Relaxed surfaces of In3AsS3 (Cm)

Miller indices refer to the conventional cell with roughly a = 14.0 Å, b = 4.1 Å, c = 7.2 Å, beta = 99.1°. A slab's termination, or an adsorbate's site, needn't be the most stable one. Unless it was free, the lattice is the bulk crystal's, which may come from another functional.

A (001) slab (4 As, 12 In and 12 S atoms), relaxed in r2SCAN+rVV10 with the first 10 atoms held:
28
Lattice="7.1132 0 0 -2.3155 7.7795 0 0 0 28.1718" pbc="T T F"
S 2.769 0.824 12.734
S 1.612 4.714 12.734
In 1.632 2.603 14.086
In 0.474 6.493 14.086
S 6.386 1.901 14.502
S 5.229 5.791 14.502
In 5.418 3.73 16.002
In 4.26 7.619 16.002
As 2.926 2.988 16.284
As 1.768 6.878 16.284
S 5.219 1.604 6.886
S 3.94 5.379 7.156
In 2.729 7.382 8.171
In 3.928 3.007 8.392
As 1.419 2.49 8.651
In 5.33 5.795 9.121
As 0.653 6.555 9.483
In 0.66 4.139 10.442
In 1.549 0.721 10.49
S 5.228 3.72 10.532
S 4.032 7.462 10.488
In 2.742 0.789 17.754
In 1.75 4.759 17.802
S 0.4 0.36 18.151
S -0.755 4.38 18.16
In 4.437 3.315 19.468
S 4.198 0.996 19.744
S 2.89 5.064 19.925

A (11-3) slab (6 As, 18 In and 18 S atoms), relaxed in r2SCAN+rVV10 with the first 14 atoms held:
42
Lattice="7.1132 0 0 -2.2808 13.2183 0 0 0 24.7506" pbc="T T F"
S 0.905 5.919 11.24
S 3.244 2.597 11.275
In 0.885 3.413 11.288
In 3.542 9.909 11.335
As 3.266 12.494 11.328
In 3.055 0.056 11.475
S -1.332 9.052 11.456
S 4.401 5.912 13.311
In 2.043 6.728 13.323
S 2.063 9.234 13.275
In 6.98 0.006 13.37
As -0.409 2.591 13.363
In 4.213 3.371 13.51
S -0.174 12.367 13.491
S 1.664 2.004 6.335
S 3.422 12.838 6.844
As 0.711 6.383 6.893
In 0.655 3.887 7.331
S -1.589 9.478 7.506
In 0.431 0.694 8.02
In 3.409 10.797 7.984
In 5.722 7.078 8.236
In 2.125 6.609 9.093
S 4.265 5.496 9.217
S -0.038 12.636 9.184
S -0.447 2.735 9.291
As 2.006 9.2 9.345
In -0.369 10.233 9.608
S -1.582 9.242 15.011
S 3.216 12.577 15.35
In 5.453 6.714 15.45
In 3.173 10.081 15.373
In 0.977 3.188 15.515
As 0.794 5.849 15.457
S 3.313 2.578 15.577
In -0.318 10.125 16.929
In 2.285 7.162 17.11
In 6.972 0.105 17.174
S -0.113 2.423 17.577
S 4.451 6.252 17.601
As 2.077 9.647 17.735
S -1.393 11.621 18.478

A (201) slab (16 As, 48 In and 48 S atoms), relaxed in r2SCAN+rVV10 with the first 64 atoms held:
112
Lattice="10.9442 0 0 -3.0099 15.9521 0 0 0 32.6927" pbc="T T F"
In 3.12 0.589 11.554
In 2.368 4.577 11.554
In 1.615 8.565 11.554
In 0.863 12.553 11.554
As 5.525 1.043 12.37
As 4.773 5.031 12.37
As 4.02 9.019 12.37
As 3.268 13.007 12.37
S 1.531 0.289 13.456
S 0.779 4.277 13.456
S 0.026 8.265 13.456
S -0.726 12.253 13.456
In 5.336 3.072 13.984
In 4.584 7.06 13.984
In 3.831 11.048 13.984
In 3.079 15.036 13.984
S 7.765 3.53 14.528
S 7.013 7.518 14.528
S 6.26 11.506 14.528
S 5.508 15.494 14.528
In 1.796 2.404 14.866
In 1.044 6.392 14.866
In 0.291 10.38 14.866
In -0.461 14.368 14.866
In 8.558 1.615 15.938
S 3.926 2.806 15.909
In 7.805 5.603 15.938
S 3.174 6.794 15.909
In 7.053 9.591 15.938
S 2.421 10.782 15.909
In 6.3 13.579 15.938
S 1.669 14.77 15.909
As 0.019 2.068 16.754
As -0.734 6.057 16.754
As -1.486 10.045 16.754
As -2.239 14.033 16.754
S 6.969 1.315 17.84
S 6.216 5.303 17.84
S 5.464 9.291 17.84
S 4.711 13.279 17.84
In 0.582 0.11 18.368
In -0.171 4.098 18.368
In -0.923 8.086 18.368
In -1.676 12.074 18.368
S 3.011 0.568 18.913
S 2.259 4.556 18.913
S 1.506 8.544 18.913
S 0.754 12.532 18.913
In 7.234 3.43 19.25
In 6.481 7.418 19.25
In 5.729 11.406 19.25
In 4.976 15.394 19.25
In 3.051 2.641 20.323
S 9.364 3.832 20.293
In 2.299 6.629 20.323
S 8.611 7.82 20.293
In 1.546 10.617 20.323
S 7.859 11.808 20.293
In 0.794 14.605 20.323
S 7.106 15.796 20.293
As 5.456 3.094 21.138
As 4.704 7.082 21.138
As 3.951 11.07 21.138
As 3.199 15.059 21.138
As -2.79 15.772 7.57
As 9.346 3.864 8.208
S 4.625 10.9 8.737
In -1.525 13.762 8.653
S 5.339 6.931 8.923
S 7.29 3.321 9.076
S 4.283 15.027 9.131
In 0.064 1.968 9.193
In 6.736 15.071 9.635
In 8.783 11.286 9.854
S 2.372 2.526 10.107
In -0.904 5.47 10.148
S 1.391 6.429 10.142
In 5.573 9.082 10.101
S 0.384 14.536 10.114
S 0.509 10.501 10.242
In 4.741 12.704 10.287
In 6.513 5.493 10.442
In 7.35 1.209 10.525
S 7.971 9.232 10.671
S 7.131 13.114 11.11
S 9.726 1.112 11.252
S 8.475 5.958 11.829
S 0.639 6.107 22.087
S -0.162 10.549 22.104
S -0.824 14.324 22.106
S 1.46 2.275 22.281
In 3.581 13.077 22.731
In 6.184 1.146 22.794
In 5.528 5.175 22.765
In 4.278 9.072 22.782
S 6.036 13.526 22.866
In 2.088 4.459 23.24
In 8.553 7.758 23.275
In 0.386 8.406 23.442
S 8.438 1.665 23.644
S 7.757 5.524 23.641
S 6.668 9.473 23.731
In 0.113 12.556 23.701
In 2.474 0.303 23.754
In 7.506 11.79 23.769
In 6.712 15.655 23.942
S 2.557 8.717 24.481
S 4.616 0.901 24.626
S 3.903 4.947 24.626
S 2.296 12.786 24.704
As -1.801 12.789 25.504
As -2.234 15.234 25.534
